Relaxed point defects in SbCdLi3O5 (P-1)

Each is one defect in a periodic cell, named by the atoms that it adds and removes. Nearby atoms may have rearranged, and its site needn't be the most stable one. Unless it was free, the lattice is the bulk crystal's, which may come from another functional.

One interstitial H atom (Cd8HLi24O40Sb8, charge +1), loosely relaxed in r2SCAN:
81
Lattice="-1.568 10.0949 0.0138 -4.5212 -5.1457 7.6758 4.5814 5.1672 7.7297" pbc="T T T"
Li -0.793 5.075 0.019
O 0.221 3.997 1.54
O -1.914 6.16 1.491
Sb -0.1 0.009 1.557
O -0.88 1.322 2.769
O 0.904 6.406 2.797
O -2.611 3.895 2.906
Li -0.845 5.17 2.859
O -0.727 9.038 2.933
Cd 0.992 2.595 3.192
Cd -2.506 7.545 3.159
Cd -1.721 2.49 4.54
Cd 0.135 7.585 4.616
Li -3.379 4.893 4.792
O -1.611 6.139 4.803
O 0.272 11.265 4.838
O -1.69 -1.324 4.908
Li 1.957 5.02 4.921
Li -1.504 9.99 4.893
O 0.206 3.775 4.953
Sb -2.601 -0.088 6.147
O -0.982 1.052 6.178
Li -4.554 2.178 6.219
Li 0.779 2.293 6.246
O -2.32 3.874 6.199
Sb -0.714 5.011 6.174
O -4.416 6.042 6.174
O 0.898 6.152 6.227
Sb 1.165 10.137 6.218
O 3.02 4.032 6.286
Li -2.677 7.285 6.267
Li 2.69 7.454 6.284
O -0.437 9.009 6.262
Li -3.409 4.817 7.437
Li -3.593 -2.544 7.641
O -3.432 1.078 7.633
Li -1.665 2.432 7.619
O -1.567 6.178 7.64
O 3.849 6.311 7.72
Li 0.185 7.598 7.726
Li -1.548 10.083 7.704
O 0.327 11.29 7.693
O -1.865 -1.146 7.753
O -5.301 3.86 7.772
O -0.063 3.926 7.799
Li 1.866 5.106 7.751
O 1.904 9.046 7.784
Li 2.029 12.712 7.751
Sb -2.702 0.012 9.24
O -1.099 1.155 9.164
Li -4.216 2.722 9.176
Li 1 2.728 9.168
H -3.699 5.516 9.22
O -4.477 6.126 9.153
O 0.766 6.212 9.202
Li -2.265 7.901 9.204
Li 3.062 7.953 9.194
O -0.551 9.073 9.245
O -2.587 4.133 9.283
O 2.873 4.075 9.266
Sb -0.87 5.135 9.266
Sb 1.062 10.201 9.289
O -1.741 6.391 10.516
O 0.149 11.424 10.54
O -1.785 -1.106 10.603
Li -0.035 0.136 10.55
O 0.007 3.958 10.611
Li 1.782 5.19 10.571
Cd -1.711 2.508 10.836
Cd 0.199 7.62 10.87
Li -3.378 4.923 11.036
Cd 0.961 2.577 12.271
Cd -2.476 7.587 12.305
O -0.819 1.155 12.545
O -2.502 3.811 12.546
O 1.089 6.204 12.505
Li -0.684 4.969 12.579
O -0.562 8.846 12.655
O 0.369 3.959 13.944
O -1.739 6.119 13.913
Sb -1.463 10.099 13.882

One interstitial H atom (Cd8HLi24O40Sb8, charge -1), loosely relaxed in r2SCAN:
81
Lattice="-1.568 10.0949 0.0138 -4.5212 -5.1457 7.6758 4.5814 5.1672 7.7297" pbc="T T T"
O 0.261 4.017 1.474
O -1.856 6.202 1.471
Sb 0.061 0.078 1.592
Li -0.775 5.182 2.812
O -0.94 1.393 2.864
O -2.526 3.885 2.852
Cd -2.454 7.674 3.06
O -0.507 8.923 3.054
Cd 0.943 2.62 3.186
Cd -1.73 2.568 4.554
Cd 0.195 7.593 4.635
Li -3.413 5.018 4.738
O -1.696 -1.234 4.837
O -1.64 6.207 4.813
O 0.211 3.857 4.936
Li -1.464 10.032 4.886
O 0.257 11.322 4.875
Li 1.941 5.096 4.984
Sb -2.596 -0.031 6.112
O -4.395 6.124 6.122
O -0.979 1.095 6.178
Li -4.483 2.412 6.218
Li 0.774 2.36 6.242
O -2.37 3.934 6.179
Sb -0.76 5.058 6.163
Li -2.705 7.345 6.203
Sb 1.179 10.159 6.193
O 3.022 4.077 6.307
O 0.854 6.183 6.257
Li 2.842 7.589 6.296
O -0.421 9.034 6.28
O -5.102 3.794 7.49
Li -3.637 -2.54 7.625
Li -3.435 4.951 7.62
O 3.874 6.471 7.568
O -1.841 -1.151 7.677
Li -5.286 -0.014 7.668
O -3.369 1.101 7.651
Li -1.769 2.54 7.662
O -0.073 3.923 7.721
O -1.597 6.175 7.689
Li -1.528 9.94 7.709
O 0.346 11.291 7.704
Li 1.948 12.75 7.741
Li 1.882 5.06 7.751
Li 0.172 7.622 7.754
O 1.973 9.094 7.761
Li 0.706 2.203 9.001
Li -4.215 2.665 9.142
Li 3.098 7.92 9.146
Sb -2.62 -0.027 9.212
O -0.998 1.104 9.176
O -2.431 3.918 9.205
O -4.406 6.18 9.213
O 0.779 6.187 9.203
Li -2.728 7.377 9.152
O -0.452 9.063 9.198
O 2.299 3.751 9.287
Sb -0.832 5.066 9.251
Sb 1.139 10.205 9.285
H 1.437 3.744 9.751
O -1.732 -1.224 10.509
O -3.533 1.147 10.496
O 0.032 3.901 10.602
Li -3.433 5.044 10.615
Li 1.971 5.413 10.627
O -1.702 6.254 10.562
Li -1.524 10.082 10.643
O 0.223 11.325 10.61
Cd 0.175 7.639 10.815
Cd -1.735 2.492 10.868
Cd 0.984 2.599 12.232
Cd -2.488 7.616 12.3
O -0.816 1.155 12.485
O 1.066 6.283 12.503
O -0.641 8.969 12.461
O -2.408 3.806 12.627
Li -0.716 5.051 12.569
O 0.376 4.024 13.903
O -1.75 6.174 13.902
Sb -1.44 10.14 13.876

One interstitial H atom (Cd8HLi24O40Sb8, atomic moments summing to 0.9 μB), loosely relaxed in r2SCAN:
81
Lattice="-1.568 10.0949 0.0138 -4.5212 -5.1457 7.6758 4.5814 5.1672 7.7297" pbc="T T T"
O 0.255 3.999 1.492
O -1.857 6.164 1.477
Sb 0.091 0.114 1.571
Li -0.786 5.14 2.822
O 0.972 6.313 2.827
O -0.934 1.317 2.86
O -2.548 3.855 2.852
O -0.608 8.931 2.953
Cd -2.472 7.576 3.109
Cd 0.945 2.62 3.194
Cd -1.747 2.568 4.57
Cd 0.18 7.61 4.613
O -1.709 -1.236 4.829
Li -3.428 4.987 4.803
O -1.661 6.222 4.832
O 0.171 3.86 4.901
Li 1.923 5.098 4.935
Li -1.508 10.047 4.884
O 0.242 11.327 4.856
Sb -2.613 -0.038 6.125
O -1 1.097 6.18
Li -4.509 2.364 6.238
O -2.38 3.94 6.209
O 3.004 4.082 6.246
Sb -0.762 5.058 6.165
O -4.432 6.117 6.167
O 0.851 6.189 6.234
Li -2.685 7.37 6.229
O -0.445 9.033 6.249
Sb 1.152 10.166 6.191
Li 0.751 2.372 6.264
Li 2.83 7.634 6.296
Li -3.607 -2.528 7.642
O -5.249 3.84 7.642
O -1.86 -1.157 7.685
Li -5.307 -0.034 7.679
O -3.399 1.101 7.655
Li -1.768 2.535 7.669
O -0.034 3.922 7.703
Li -3.411 4.986 7.662
Li 1.921 5.158 7.667
O -1.571 6.171 7.711
O 3.834 6.382 7.66
Li 0.166 7.617 7.736
O 1.947 9.073 7.74
Li -1.539 9.959 7.7
O 0.325 11.284 7.707
Li 1.967 12.734 7.719
Li 0.639 2.226 9.081
Sb -2.638 -0.023 9.219
O -1.017 1.102 9.172
Li -4.227 2.628 9.151
O -2.405 3.921 9.221
O 2.646 3.853 9.167
O -4.381 6.188 9.214
O 0.828 6.17 9.214
Li -2.677 7.397 9.15
Li 3.049 7.893 9.165
O -0.473 9.052 9.196
Sb -0.778 5.046 9.259
Sb 1.125 10.194 9.271
H 1.732 3.871 9.526
O -1.731 -1.206 10.527
Li 0.017 -0.009 10.549
O 0.162 3.805 10.483
Li -3.388 5.049 10.631
O -1.658 6.215 10.598
O 0.204 11.343 10.584
Li 1.931 5.42 10.73
Cd 0.162 7.636 10.812
Cd -1.711 2.5 10.864
Cd 0.98 2.602 12.243
Cd -2.484 7.609 12.288
O -0.832 1.206 12.525
O 1.059 6.266 12.494
O -0.6 8.929 12.549
O -2.445 3.829 12.583
Li -0.738 5.087 12.598
O 0.353 4.019 13.91
O -1.768 6.178 13.909
Sb -1.47 10.144 13.867
